Relaxed structures from a DFT study of As on Se's site in free-standing monolayer 1T-PtSe2

They can include metastable forms and reference structures, such as a clean host or a free molecule. Learned potentials proposed many of the starting structures, and made any amorphous part.

A slab (AsPt25Se49, charge +2, net moment 1 μB), relaxed in r2SCAN+rVV10:
75
Lattice="18.4222 0 0 -9.2111 15.9541 0 0 0 19" pbc="T T F"
Se 0.002 4.321 8.074
Se -1.855 7.484 8.149
Se 1.859 7.483 8.15
Se 1.773 1.025 8.236
Se 16.654 1.025 8.235
Se 5.483 1.056 8.238
Se 9.214 1.061 8.244
Se 12.945 1.056 8.238
Se 3.688 4.261 8.185
Se 14.739 4.261 8.184
Se 5.539 7.432 8.204
Se 9.213 7.405 8.216
Se 12.888 7.433 8.203
Se 7.368 10.613 8.192
Se 11.057 10.614 8.192
Se -3.686 10.654 8.209
Se 0.002 10.665 8.204
Se 3.69 10.653 8.209
Se 9.213 13.721 8.165
Se -5.532 13.832 8.226
Se -1.845 13.842 8.227
Se 1.85 13.842 8.227
Se 5.537 13.831 8.226
Se 7.358 4.215 8.255
Se 11.07 4.215 8.255
Pt 0.002 6.415 9.444
Pt -1.711 3.195 9.49
Pt 1.715 3.195 9.491
Pt -3.666 6.379 9.498
Pt 3.67 6.379 9.5
Pt 7.365 6.359 9.55
Pt 11.062 6.359 9.55
Pt -5.523 9.565 9.527
Pt -1.841 9.587 9.519
Pt 1.845 9.587 9.519
Pt 5.527 9.564 9.527
Pt 9.213 9.551 9.515
Pt 7.376 12.737 9.535
Pt 11.05 12.738 9.536
Pt -3.685 12.77 9.549
Pt 0.002 12.78 9.548
Pt 3.69 12.77 9.549
Pt 7.354 0.009 9.556
Pt 11.074 0.009 9.556
Pt 5.463 3.188 9.555
Pt 9.214 3.177 9.582
Pt 12.965 3.187 9.555
Pt -5.566 15.942 9.573
Pt 5.572 15.941 9.572
Pt 9.214 15.89 9.633
Se -1.786 5.322 10.809
Se 1.789 5.322 10.81
Se -3.672 8.495 10.836
Se 0.002 8.504 10.824
Se 3.676 8.495 10.837
As 0.002 2.035 10.904
Se 3.575 2.134 10.873
Se 7.331 2.136 10.887
Se 11.097 2.136 10.888
Se 14.852 2.133 10.873
Se 5.489 5.322 10.869
Se 9.214 5.315 10.893
Se 12.938 5.322 10.869
Se 7.372 8.496 10.855
Se 11.055 8.497 10.855
Se -5.527 11.684 10.861
Se -1.84 11.702 10.866
Se 1.845 11.702 10.866
Se 5.531 11.683 10.86
Se 9.213 11.666 10.863
Se -7.36 14.828 10.926
Se 7.366 14.827 10.925
Se -3.7 14.896 10.881
Se 0.003 14.91 10.874
Se 3.706 14.896 10.881

A slab (AsPt25Se49, charge +2, net moment 3 μB), relaxed in r2SCAN+rVV10:
75
Lattice="18.4222 0 0 -9.2111 15.9541 0 0 0 19" pbc="T T F"
Se 3.752 4.287 8.13
Se 14.681 4.287 8.134
Se 9.214 7.442 8.14
Se 9.215 13.755 8.134
Se 5.525 1.05 8.194
Se 9.215 1.048 8.19
Se 1.844 1.064 8.231
Se 12.906 1.051 8.193
Se 16.593 1.064 8.232
Se 0.008 4.248 8.23
Se 7.377 4.243 8.159
Se 11.051 4.244 8.159
Se -1.826 7.444 8.191
Se 1.835 7.445 8.191
Se 12.903 7.45 8.158
Se 5.528 7.451 8.156
Se -3.669 10.64 8.189
Se 0.005 10.637 8.201
Se 3.678 10.641 8.189
Se 7.364 10.632 8.157
Se 11.066 10.633 8.158
Se -5.516 13.834 8.194
Se -1.834 13.822 8.201
Se 1.844 13.823 8.202
Se 5.526 13.835 8.194
Pt 5.531 3.191 9.5
Pt 9.214 3.184 9.499
Pt 12.897 3.193 9.499
Pt -3.684 6.38 9.499
Pt 0.005 6.386 9.54
Pt 3.693 6.38 9.496
Pt 7.373 6.379 9.473
Pt 11.056 6.38 9.473
Pt -5.519 9.572 9.497
Pt -1.836 9.572 9.524
Pt 1.845 9.572 9.524
Pt 5.528 9.571 9.497
Pt 9.215 9.569 9.473
Pt -7.366 12.756 9.501
Pt -3.677 12.761 9.524
Pt 0.005 12.761 9.532
Pt 3.688 12.762 9.524
Pt 7.375 12.756 9.499
Pt -5.517 15.948 9.544
Pt -1.837 15.949 9.525
Pt 1.847 15.95 9.525
Pt 5.528 15.95 9.542
Pt 1.869 3.201 9.563
Pt 16.568 3.202 9.561
Pt 9.218 15.928 9.565
As 0.006 2.126 10.72
Se 7.37 2.133 10.835
Se 11.06 2.135 10.835
Se 5.538 5.321 10.822
Se 9.214 5.324 10.809
Se 12.891 5.322 10.822
Se -3.687 8.501 10.833
Se 3.696 8.5 10.833
Se 7.38 8.502 10.808
Se 11.051 8.503 10.808
Se -5.53 11.693 10.834
Se 5.54 11.693 10.834
Se 9.215 11.686 10.823
Se 3.709 2.129 10.87
Se 14.723 2.133 10.866
Se -1.853 5.333 10.865
Se 1.863 5.332 10.866
Se 0.005 8.513 10.858
Se -1.841 11.695 10.854
Se 1.851 11.695 10.854
Se -7.356 14.865 10.869
Se -3.674 14.885 10.859
Se 0.005 14.893 10.854
Se 3.686 14.887 10.858
Se 7.368 14.865 10.868

A slab (AsPt25Se49, net moment 1 μB), relaxed in r2SCAN+rVV10:
75
Lattice="18.4222 0 0 -9.2111 15.9541 0 0 0 19" pbc="T T F"
Se 3.748 4.292 8.149
Se 14.673 4.292 8.15
Se 1.839 1.066 8.229
Se 5.526 1.062 8.2
Se 9.211 1.062 8.197
Se 12.895 1.062 8.2
Se 16.582 1.066 8.23
Se -0.001 4.251 8.229
Se 7.377 4.254 8.186
Se 11.044 4.254 8.187
Se -1.841 7.447 8.199
Se 1.84 7.447 8.199
Se 9.21 7.446 8.18
Se 5.53 7.454 8.186
Se 12.891 7.454 8.186
Se -3.684 10.638 8.197
Se -0.001 10.638 8.196
Se 3.682 10.638 8.197
Se 7.363 10.63 8.187
Se 11.058 10.63 8.187
Se -5.526 13.829 8.2
Se -1.842 13.827 8.197
Se 1.841 13.827 8.197
Se 5.524 13.829 8.201
Se 9.21 13.754 8.151
Pt 7.37 0 9.523
Pt 11.051 0 9.523
Pt 1.866 3.206 9.54
Pt 5.539 3.195 9.514
Pt 9.21 3.191 9.517
Pt 12.882 3.195 9.515
Pt 16.554 3.206 9.54
Pt -0.001 6.388 9.533
Pt 3.693 6.392 9.514
Pt 7.371 6.384 9.507
Pt 11.05 6.384 9.507
Pt 14.728 6.392 9.514
Pt -5.527 9.573 9.517
Pt -1.843 9.575 9.522
Pt 1.841 9.575 9.522
Pt 5.526 9.573 9.517
Pt 9.21 9.57 9.507
Pt -3.683 12.763 9.523
Pt -0.001 12.764 9.522
Pt 3.682 12.763 9.523
Pt 7.365 12.751 9.515
Pt 11.056 12.751 9.515
Pt 9.21 15.927 9.541
Pt -5.522 15.952 9.534
Pt 5.521 15.952 9.534
As -0.001 2.128 10.666
Se 3.706 2.136 10.848
Se 7.37 2.126 10.848
Se 11.05 2.126 10.848
Se 14.715 2.136 10.848
Se -1.861 5.334 10.847
Se 1.86 5.334 10.847
Se 5.534 5.323 10.835
Se 9.21 5.321 10.835
Se 12.887 5.324 10.835
Se -3.685 8.512 10.847
Se -0.001 8.515 10.849
Se 3.683 8.512 10.847
Se 7.37 8.508 10.835
Se 11.051 8.508 10.835
Se -5.525 11.699 10.848
Se -1.842 11.7 10.847
Se 1.841 11.7 10.847
Se 5.524 11.699 10.848
Se 9.21 11.691 10.836
Se -7.366 14.868 10.848
Se -0.001 14.89 10.847
Se 7.364 14.868 10.849
Se -3.68 14.888 10.85
Se 3.679 14.888 10.851

A slab (AsPt25Se49, charge +1), relaxed in r2SCAN+rVV10:
75
Lattice="18.4222 0 0 -9.2111 15.9541 0 0 0 19" pbc="T T F"
Se 3.74 4.284 8.15
Se 14.687 4.284 8.15
Se 9.213 7.445 8.137
Se 9.213 13.765 8.149
Se 9.213 1.049 8.193
Se 1.856 1.057 8.241
Se 5.528 1.051 8.201
Se 12.898 1.05 8.202
Se 16.57 1.056 8.241
Se 7.375 4.247 8.158
Se 11.051 4.247 8.158
Se 0.003 4.267 8.242
Se -1.829 7.45 8.202
Se 1.833 7.45 8.202
Se 5.525 7.452 8.158
Se 12.902 7.452 8.158
Se -3.67 10.642 8.193
Se 0.002 10.641 8.209
Se 3.674 10.642 8.193
Se 7.363 10.635 8.158
Se 11.064 10.635 8.158
Se -5.515 13.833 8.201
Se -1.835 13.823 8.209
Se 1.84 13.823 8.209
Se 5.518 13.833 8.202
Pt 5.549 3.196 9.501
Pt 9.213 3.189 9.495
Pt 12.877 3.195 9.502
Pt 3.701 6.396 9.502
Pt 7.375 6.383 9.47
Pt 11.051 6.383 9.47
Pt 14.725 6.395 9.502
Pt -5.524 9.572 9.495
Pt -1.84 9.576 9.529
Pt 1.844 9.576 9.529
Pt 5.528 9.572 9.495
Pt 9.213 9.567 9.47
Pt 7.366 12.742 9.502
Pt 11.061 12.743 9.501
Pt -3.679 12.76 9.529
Pt 0.002 12.762 9.538
Pt 3.683 12.76 9.529
Pt -5.51 15.945 9.55
Pt -1.837 15.951 9.529
Pt 1.841 15.951 9.529
Pt 1.895 3.22 9.563
Pt 16.532 3.219 9.562
Pt 0.002 6.397 9.55
Pt 5.514 15.945 9.55
Pt 9.213 15.895 9.562
As 0.002 2.126 10.51
Se 7.376 2.137 10.834
Se 11.051 2.138 10.834
Se 5.55 5.329 10.817
Se 9.213 5.326 10.801
Se 12.877 5.329 10.817
Se -3.694 8.507 10.834
Se 3.699 8.507 10.835
Se 7.379 8.504 10.801
Se 11.048 8.504 10.801
Se -5.532 11.689 10.834
Se 5.536 11.689 10.835
Se 9.213 11.675 10.817
Se 3.732 2.141 10.86
Se 14.695 2.141 10.86
Se -1.875 5.348 10.86
Se 1.879 5.349 10.861
Se 0.002 8.517 10.862
Se -1.845 11.696 10.859
Se 1.848 11.696 10.859
Se -7.357 14.844 10.86
Se 7.361 14.844 10.86
Se -3.675 14.885 10.862
Se 0.002 14.895 10.859
Se 3.679 14.885 10.863

A slab (AsPt25Se49, charge +1), relaxed in r2SCAN+rVV10:
75
Lattice="18.4222 0 0 -9.2111 15.9541 0 0 0 19" pbc="T T F"
Se 16.579 1.015 8.116
Se 0.041 4.286 8.111
Se 14.713 4.269 8.137
Se 1.863 7.473 8.149
Se 5.482 1.07 8.235
Se 9.194 1.064 8.213
Se 12.893 1.056 8.165
Se 7.375 4.231 8.218
Se 11.058 4.239 8.218
Se 3.737 4.291 8.16
Se 5.56 7.439 8.166
Se 9.24 7.427 8.201
Se 12.91 7.448 8.217
Se -1.837 7.454 8.163
Se 3.685 10.637 8.171
Se 7.39 10.609 8.166
Se 11.076 10.641 8.216
Se -3.693 10.652 8.212
Se -0.01 10.651 8.183
Se -1.866 13.841 8.209
Se 1.826 13.83 8.184
Se 5.515 13.797 8.151
Se 9.207 13.761 8.159
Se -5.554 13.862 8.235
Se 1.773 1.103 8.251
Pt -1.741 3.136 9.408
Pt 7.346 0.009 9.541
Pt 11.054 0 9.511
Pt 18.353 -0.001 9.545
Pt 5.501 3.203 9.544
Pt 9.218 3.181 9.549
Pt 12.94 3.179 9.499
Pt 1.805 3.252 9.541
Pt -3.652 6.351 9.498
Pt 0.028 6.397 9.465
Pt 3.704 6.407 9.486
Pt 7.385 6.371 9.515
Pt 11.076 6.368 9.54
Pt -5.515 9.571 9.547
Pt -1.842 9.574 9.51
Pt 1.843 9.585 9.497
Pt 5.536 9.566 9.488
Pt 9.228 9.562 9.514
Pt 7.358 12.732 9.486
Pt -3.703 12.779 9.54
Pt -0.013 12.772 9.518
Pt 3.675 12.758 9.497
Pt 11.031 12.777 9.544
Pt 5.531 15.924 9.468
Pt 3.634 0.028 9.574
Se 11.091 2.122 10.846
Se 14.832 2.098 10.785
Se -1.769 5.256 10.784
Se 5.525 5.343 10.844
Se 12.941 5.293 10.843
Se 1.86 5.373 10.825
Se -3.66 8.481 10.845
Se 0.008 8.506 10.817
Se 3.69 8.521 10.814
Se 7.375 8.504 10.826
Se -1.851 11.699 10.844
Se 1.836 11.704 10.831
Se 5.519 11.688 10.815
Se 9.189 11.686 10.843
Se 7.331 14.844 10.827
Se -0.003 14.899 10.844
Se 3.693 14.886 10.818
As 0.054 2.093 10.853
Se 7.356 2.135 10.871
Se 3.644 2.166 10.888
Se 9.224 5.316 10.863
Se 11.062 8.498 10.862
Se -5.538 11.705 10.87
Se -7.42 14.901 10.889
Se -3.713 14.907 10.868

A slab (AsPt25Se49, charge +1), relaxed in HSE06:
75
Lattice="18.4601 0 0 -9.23 15.9869 0 0 0 19" pbc="T T F"
Se 5.54 1.053 8.222
Se 9.23 1.052 8.217
Se 12.92 1.053 8.221
Se 3.75 4.297 8.171
Se 7.391 4.258 8.18
Se 11.068 4.258 8.18
Se 14.71 4.297 8.171
Se -1.837 7.468 8.222
Se 1.837 7.469 8.222
Se 5.537 7.47 8.181
Se 9.23 7.461 8.161
Se 12.923 7.47 8.181
Se -3.68 10.665 8.218
Se 0 10.664 8.232
Se 3.68 10.665 8.218
Se 7.376 10.654 8.181
Se 11.085 10.655 8.182
Se 9.23 13.791 8.172
Se -5.526 13.859 8.222
Se -1.841 13.852 8.232
Se 1.84 13.852 8.232
Se 5.526 13.859 8.221
Se 1.859 1.058 8.252
Se 16.602 1.059 8.251
Se 0 4.277 8.25
Pt 1.908 3.232 9.538
Pt 5.563 3.204 9.5
Pt 9.23 3.197 9.496
Pt 12.897 3.204 9.499
Pt 16.552 3.232 9.538
Pt 0 6.411 9.545
Pt 3.71 6.413 9.5
Pt 7.39 6.398 9.472
Pt 11.07 6.398 9.472
Pt 14.75 6.413 9.5
Pt -5.538 9.592 9.497
Pt -1.846 9.597 9.53
Pt 1.846 9.597 9.53
Pt 5.538 9.592 9.497
Pt 9.23 9.586 9.473
Pt -3.688 12.787 9.531
Pt 0 12.789 9.541
Pt 3.688 12.787 9.53
Pt 7.377 12.765 9.5
Pt 11.083 12.765 9.501
Pt 9.23 15.919 9.54
Pt -5.523 15.978 9.545
Pt -1.842 15.984 9.53
Pt 1.842 15.984 9.53
Pt 5.523 15.978 9.544
As 0 2.134 10.442
Se 3.736 2.15 10.829
Se 7.39 2.142 10.815
Se 11.07 2.141 10.814
Se 14.724 2.15 10.828
Se 5.56 5.341 10.794
Se 9.23 5.338 10.781
Se 12.9 5.341 10.794
Se -1.883 5.356 10.828
Se 1.883 5.357 10.829
Se -3.704 8.526 10.816
Se 0 8.531 10.839
Se 3.703 8.527 10.816
Se 7.392 8.522 10.781
Se 11.068 8.522 10.781
Se -5.544 11.714 10.816
Se -1.85 11.721 10.839
Se 1.85 11.721 10.839
Se 5.544 11.714 10.815
Se 9.23 11.699 10.794
Se -7.378 14.875 10.83
Se -3.687 14.918 10.839
Se 0 14.926 10.838
Se 3.687 14.919 10.838
Se 7.378 14.875 10.829

A slab (AsPt25Se49, charge +1), relaxed in HSE06:
75
Lattice="18.4601 0 0 -9.23 15.9869 0 0 0 19" pbc="T T F"
Se 1.858 1.059 8.249
Se 5.54 1.054 8.221
Se 9.229 1.052 8.218
Se 12.919 1.054 8.222
Se 16.601 1.058 8.249
Se 0 4.279 8.249
Se 3.75 4.298 8.17
Se 7.392 4.258 8.181
Se 11.067 4.258 8.181
Se 14.709 4.298 8.17
Se -1.837 7.47 8.222
Se 1.836 7.47 8.222
Se 5.537 7.471 8.181
Se 9.23 7.461 8.16
Se 12.922 7.471 8.181
Se -3.68 10.666 8.218
Se -0.001 10.665 8.232
Se 3.679 10.666 8.218
Se 7.375 10.654 8.181
Se 11.084 10.654 8.181
Se 9.229 13.788 8.17
Se -5.527 13.86 8.222
Se -1.841 13.853 8.232
Se 1.84 13.853 8.232
Se 5.525 13.86 8.222
Pt 1.907 3.234 9.536
Pt 5.563 3.205 9.499
Pt 9.229 3.198 9.497
Pt 12.896 3.205 9.5
Pt 16.553 3.233 9.535
Pt -0.001 6.413 9.544
Pt 3.71 6.414 9.499
Pt 7.39 6.399 9.472
Pt 11.069 6.399 9.473
Pt 14.749 6.414 9.5
Pt -5.539 9.593 9.497
Pt -1.846 9.598 9.531
Pt 1.845 9.598 9.531
Pt 5.537 9.593 9.497
Pt 9.229 9.586 9.472
Pt -3.689 12.788 9.531
Pt -0.001 12.79 9.541
Pt 3.687 12.788 9.531
Pt 7.376 12.764 9.5
Pt 11.082 12.764 9.5
Pt 9.229 15.916 9.536
Pt -5.524 15.979 9.544
Pt -1.843 15.985 9.53
Pt 1.841 15.985 9.531
Pt 5.523 15.979 9.544
As 0 2.131 10.439
Se 7.389 2.142 10.815
Se 11.069 2.142 10.816
Se 3.734 2.151 10.826
Se 14.725 2.151 10.827
Se 5.559 5.342 10.794
Se 9.229 5.338 10.781
Se 12.9 5.342 10.794
Se -1.884 5.357 10.826
Se 1.883 5.357 10.826
Se -3.704 8.527 10.816
Se -0.001 8.532 10.839
Se 3.703 8.527 10.816
Se 7.391 8.522 10.781
Se 11.068 8.523 10.781
Se -5.544 11.715 10.816
Se -1.851 11.722 10.839
Se 1.849 11.722 10.84
Se 5.543 11.714 10.816
Se 9.229 11.699 10.794
Se -7.379 14.875 10.827
Se -3.689 14.919 10.839
Se -0.001 14.927 10.839
Se 3.687 14.919 10.839
Se 7.378 14.875 10.827

A slab (AsPt25Se49, net moment 1 μB), relaxed in HSE06:
75
Lattice="18.4601 0 0 -9.23 15.9869 0 0 0 19" pbc="T T F"
Se 1.844 1.067 8.247
Se 5.539 1.063 8.221
Se 9.23 1.064 8.22
Se 12.92 1.064 8.22
Se 16.617 1.068 8.247
Se 0 4.26 8.247
Se 3.76 4.302 8.172
Se 7.394 4.263 8.208
Se 11.065 4.263 8.208
Se 14.701 4.302 8.172
Se -1.845 7.463 8.221
Se 1.845 7.463 8.221
Se 5.543 7.47 8.209
Se 9.23 7.461 8.202
Se 12.917 7.47 8.209
Se 7.379 10.649 8.209
Se 11.081 10.649 8.21
Se -3.69 10.659 8.221
Se 0 10.66 8.219
Se 3.69 10.659 8.22
Se 9.23 13.778 8.173
Se -5.535 13.855 8.222
Se -1.845 13.855 8.219
Se 1.845 13.854 8.219
Se 5.535 13.855 8.221
Pt 7.386 -0.001 9.523
Pt 11.074 -0.001 9.523
Pt 1.878 3.216 9.526
Pt 5.554 3.202 9.513
Pt 9.23 3.197 9.518
Pt 12.906 3.202 9.513
Pt 16.582 3.216 9.526
Pt 0 6.401 9.531
Pt 3.704 6.406 9.513
Pt 7.388 6.397 9.507
Pt 11.072 6.397 9.507
Pt 14.756 6.406 9.513
Pt -5.538 9.592 9.519
Pt -1.846 9.594 9.523
Pt 1.846 9.594 9.523
Pt 5.538 9.592 9.519
Pt 9.23 9.588 9.508
Pt -3.69 12.789 9.524
Pt 0 12.79 9.523
Pt 3.69 12.789 9.523
Pt 7.38 12.774 9.514
Pt 11.08 12.774 9.515
Pt -5.533 15.984 9.532
Pt 5.533 15.984 9.531
Pt 9.23 15.951 9.526
As 0 2.132 10.625
Se 3.714 2.141 10.821
Se 7.388 2.129 10.827
Se 11.073 2.129 10.827
Se 14.745 2.142 10.821
Se -1.866 5.344 10.821
Se 1.865 5.344 10.821
Se 5.547 5.334 10.812
Se 9.23 5.331 10.814
Se 12.913 5.334 10.812
Se -3.691 8.53 10.827
Se 0 8.531 10.827
Se 3.691 8.53 10.828
Se 7.386 8.525 10.814
Se 11.074 8.525 10.814
Se -5.534 11.722 10.828
Se -1.845 11.724 10.827
Se 1.845 11.724 10.826
Se 5.534 11.722 10.828
Se 9.23 11.714 10.813
Se -7.381 14.898 10.822
Se -3.688 14.919 10.828
Se 0 14.92 10.826
Se 3.688 14.919 10.827
Se 7.381 14.897 10.821

A slab (AsPt25Se49, charge -1), relaxed in r2SCAN+rVV10:
75
Lattice="18.4222 0 0 -9.2111 15.9541 0 0 0 19" pbc="T T F"
Se 3.777 4.31 8.131
Se 14.641 4.31 8.131
Se 9.209 13.72 8.131
Se 1.827 1.073 8.196
Se 5.528 1.073 8.193
Se 9.209 1.075 8.203
Se 12.89 1.073 8.193
Se 16.592 1.072 8.197
Se -0.002 4.24 8.196
Se 7.383 4.26 8.215
Se 11.036 4.26 8.215
Se -1.852 7.445 8.193
Se 1.849 7.445 8.193
Se 9.209 7.447 8.221
Se 5.537 7.458 8.215
Se 12.882 7.458 8.215
Se -3.695 10.632 8.203
Se -0.002 10.635 8.185
Se 3.691 10.632 8.203
Se 7.363 10.622 8.215
Se 11.055 10.622 8.215
Se -5.533 13.821 8.193
Se -1.846 13.829 8.185
Se 1.843 13.829 8.185
Se 5.53 13.821 8.194
Pt -0.002 0.007 9.498
Pt 3.678 0.004 9.507
Pt 7.366 0.001 9.517
Pt 11.053 0.001 9.517
Pt 14.741 0.004 9.508
Pt -1.839 3.189 9.498
Pt 1.836 3.189 9.498
Pt 5.53 3.194 9.522
Pt 9.209 3.192 9.542
Pt 12.888 3.194 9.523
Pt -0.002 6.377 9.507
Pt 3.687 6.387 9.522
Pt 7.368 6.384 9.541
Pt 11.051 6.384 9.542
Pt 14.732 6.387 9.523
Pt -5.528 9.574 9.542
Pt -1.843 9.572 9.517
Pt 1.84 9.572 9.517
Pt 5.525 9.574 9.542
Pt 9.209 9.573 9.542
Pt -3.687 12.766 9.517
Pt -0.002 12.764 9.509
Pt 3.683 12.766 9.517
Pt 7.366 12.759 9.523
Pt 11.053 12.759 9.523
As -0.002 2.128 10.792
Se 3.674 2.134 10.821
Se 14.745 2.134 10.822
Se -1.844 5.308 10.821
Se 1.841 5.309 10.821
Se 5.518 5.315 10.849
Se 12.9 5.316 10.85
Se -0.002 8.508 10.835
Se -1.839 11.703 10.837
Se 1.836 11.704 10.838
Se 9.209 11.709 10.85
Se -7.38 14.897 10.822
Se -3.688 14.893 10.835
Se -0.002 14.886 10.838
Se 3.685 14.893 10.836
Se 7.376 14.897 10.822
Se 7.364 2.113 10.863
Se 11.055 2.113 10.863
Se 9.209 5.316 10.869
Se -3.671 8.515 10.863
Se 3.668 8.515 10.863
Se 7.364 8.512 10.869
Se 11.055 8.512 10.869
Se -5.517 11.712 10.863
Se 5.513 11.712 10.863

A slab (AsPt25Se49, charge -1), relaxed in HSE06:
75
Lattice="18.4601 0 0 -9.23 15.9869 0 0 0 19" pbc="T T F"
Se 1.832 1.073 8.218
Se 5.542 1.074 8.214
Se 9.23 1.076 8.225
Se 12.918 1.074 8.213
Se 16.628 1.073 8.217
Se 0 4.247 8.217
Se 3.792 4.321 8.151
Se 7.401 4.269 8.238
Se 11.06 4.269 8.237
Se 14.668 4.321 8.15
Se -1.856 7.46 8.214
Se 1.856 7.46 8.214
Se 5.551 7.472 8.238
Se 9.23 7.461 8.245
Se 12.909 7.472 8.238
Se 7.381 10.641 8.238
Se 11.079 10.642 8.238
Se -3.701 10.653 8.225
Se 0 10.655 8.205
Se 3.701 10.653 8.225
Se 9.23 13.742 8.154
Se -5.543 13.847 8.215
Se 5.543 13.847 8.214
Se -1.848 13.856 8.206
Se 1.848 13.856 8.205
Pt 0 0 9.491
Pt 3.688 0.003 9.506
Pt 7.383 0 9.516
Pt 11.077 0 9.516
Pt 14.773 0.003 9.505
Pt -1.847 3.198 9.489
Pt 1.847 3.198 9.49
Pt 5.545 3.2 9.522
Pt 9.23 3.197 9.543
Pt 12.915 3.2 9.522
Pt 0 6.389 9.505
Pt 3.698 6.4 9.522
Pt 7.385 6.396 9.544
Pt 11.075 6.396 9.543
Pt 14.762 6.4 9.522
Pt -5.537 9.593 9.544
Pt -1.845 9.591 9.516
Pt 1.845 9.591 9.516
Pt 5.537 9.593 9.544
Pt 9.23 9.591 9.544
Pt -3.692 12.791 9.516
Pt 0 12.789 9.507
Pt 3.692 12.791 9.516
Pt 7.382 12.782 9.523
Pt 11.078 12.782 9.523
As 0 2.134 10.765
Se 3.685 2.137 10.798
Se 7.382 2.115 10.842
Se 11.078 2.115 10.841
Se 14.776 2.136 10.797
Se -1.847 5.319 10.797
Se 1.847 5.32 10.797
Se 5.531 5.325 10.828
Se 9.23 5.325 10.849
Se 12.929 5.325 10.828
Se -3.676 8.533 10.842
Se 0 8.523 10.811
Se 3.676 8.533 10.842
Se 7.38 8.528 10.85
Se 11.08 8.528 10.849
Se -5.524 11.734 10.842
Se -1.841 11.726 10.815
Se 1.841 11.727 10.815
Se 5.524 11.734 10.842
Se 9.23 11.732 10.829
Se -7.391 14.925 10.799
Se -3.694 14.923 10.812
Se 0 14.915 10.814
Se 3.694 14.923 10.811
Se 7.391 14.925 10.798

A slab (AsPt25Se49, charge -2, net moment 1 μB), relaxed in r2SCAN+rVV10:
75
Lattice="18.4222 0 0 -9.2111 15.9541 0 0 0 19" pbc="T T F"
Se 3.775 4.314 8.123
Se 14.645 4.309 8.118
Se 9.205 13.718 8.125
Se 1.822 1.075 8.178
Se 5.525 1.075 8.173
Se 9.21 1.061 8.19
Se 12.895 1.077 8.176
Se 16.596 1.073 8.18
Se -0.001 4.237 8.179
Se 7.382 4.257 8.213
Se 11.034 4.264 8.21
Se -1.855 7.439 8.177
Se 1.854 7.44 8.183
Se 9.21 7.445 8.227
Se 5.537 7.46 8.223
Se 12.878 7.457 8.212
Se -3.686 10.637 8.19
Se -0.009 10.64 8.174
Se 3.689 10.634 8.199
Se 7.361 10.62 8.223
Se 11.058 10.623 8.216
Se -5.537 13.824 8.173
Se -1.839 13.829 8.183
Se 1.831 13.836 8.174
Se 5.537 13.821 8.184
Pt -0.001 0.006 9.485
Pt 3.677 0.004 9.491
Pt 7.365 0.013 9.507
Pt 11.056 0.005 9.506
Pt 14.742 0.004 9.494
Pt -1.84 3.19 9.482
Pt 1.837 3.189 9.484
Pt 5.531 3.192 9.515
Pt 9.208 3.192 9.54
Pt 12.888 3.194 9.511
Pt -0.002 6.377 9.494
Pt 3.686 6.388 9.521
Pt 7.371 6.376 9.544
Pt 11.051 6.382 9.543
Pt 14.731 6.387 9.513
Pt -5.527 9.577 9.541
Pt -1.846 9.569 9.506
Pt 1.846 9.569 9.511
Pt 5.517 9.58 9.548
Pt 9.215 9.574 9.544
Pt -7.366 12.76 9.517
Pt -3.699 12.759 9.508
Pt 0.003 12.762 9.503
Pt 3.691 12.761 9.512
Pt 7.363 12.759 9.522
As -0.002 2.13 10.777
Se 3.671 2.13 10.81
Se 14.746 2.134 10.808
Se -1.843 5.308 10.808
Se 1.836 5.306 10.813
Se 12.906 5.312 10.847
Se -0.004 8.505 10.821
Se -1.839 11.7 10.822
Se 1.838 11.701 10.829
Se -7.378 14.901 10.811
Se -3.691 14.894 10.814
Se 0.001 14.888 10.822
Se 3.687 14.896 10.821
Se 7.376 14.903 10.814
Se 7.361 2.122 10.862
Se 11.061 2.113 10.855
Se 5.518 5.317 10.852
Se 9.213 5.334 10.882
Se -3.668 8.511 10.857
Se 3.675 8.505 10.874
Se 7.374 8.507 10.871
Se 11.042 8.501 10.88
Se -5.529 11.708 10.868
Se 5.531 11.707 10.879
Se 9.208 11.706 10.853

A slab (AsPt25Se49, charge +1), relaxed in HSE06:
75
Lattice="18.4601 0 0 -9.23 15.9869 0 0 0 19" pbc="T T F"
Se 5.541 1.054 8.221
Se 9.23 1.052 8.217
Se 12.919 1.054 8.221
Se 3.751 4.297 8.171
Se 7.393 4.259 8.181
Se 11.068 4.259 8.181
Se 14.709 4.297 8.172
Se -1.837 7.469 8.222
Se 1.837 7.469 8.222
Se 5.538 7.47 8.182
Se 9.23 7.461 8.162
Se 12.922 7.47 8.181
Se -3.68 10.665 8.217
Se 0 10.664 8.23
Se 3.68 10.665 8.217
Se 7.376 10.653 8.181
Se 11.084 10.653 8.181
Se 9.23 13.787 8.17
Se -5.526 13.859 8.221
Se -1.841 13.852 8.23
Se 1.841 13.852 8.23
Se 5.526 13.859 8.221
Se 1.86 1.058 8.25
Se 16.601 1.059 8.251
Se -0.001 4.278 8.252
Pt 1.908 3.233 9.537
Pt 5.564 3.204 9.499
Pt 9.23 3.197 9.497
Pt 12.896 3.204 9.5
Pt 16.551 3.234 9.539
Pt 0 6.412 9.544
Pt 3.711 6.414 9.5
Pt 7.39 6.399 9.473
Pt 11.07 6.399 9.473
Pt 14.749 6.414 9.5
Pt -5.538 9.592 9.497
Pt -1.846 9.597 9.529
Pt 1.846 9.597 9.529
Pt 5.538 9.592 9.497
Pt 9.23 9.585 9.474
Pt -3.687 12.787 9.529
Pt 0 12.79 9.538
Pt 3.688 12.787 9.529
Pt 7.377 12.764 9.499
Pt 11.083 12.764 9.499
Pt 9.23 15.916 9.536
Pt -5.522 15.978 9.543
Pt -1.842 15.984 9.529
Pt 1.842 15.984 9.529
Pt 5.523 15.978 9.544
As 0 2.131 10.44
Se 3.736 2.149 10.826
Se 7.391 2.141 10.815
Se 11.069 2.141 10.815
Se 14.724 2.15 10.827
Se 5.56 5.341 10.794
Se 9.23 5.337 10.783
Se 12.9 5.341 10.795
Se -1.884 5.359 10.828
Se 1.883 5.358 10.827
Se -3.703 8.528 10.816
Se 0 8.533 10.838
Se 3.703 8.528 10.816
Se 7.391 8.522 10.783
Se 11.069 8.522 10.783
Se -5.542 11.714 10.815
Se -1.85 11.722 10.837
Se 1.85 11.722 10.837
Se 5.543 11.714 10.815
Se 9.23 11.699 10.794
Se -7.378 14.875 10.825
Se -3.687 14.918 10.838
Se 0 14.925 10.837
Se 3.687 14.918 10.838
Se 7.378 14.875 10.826
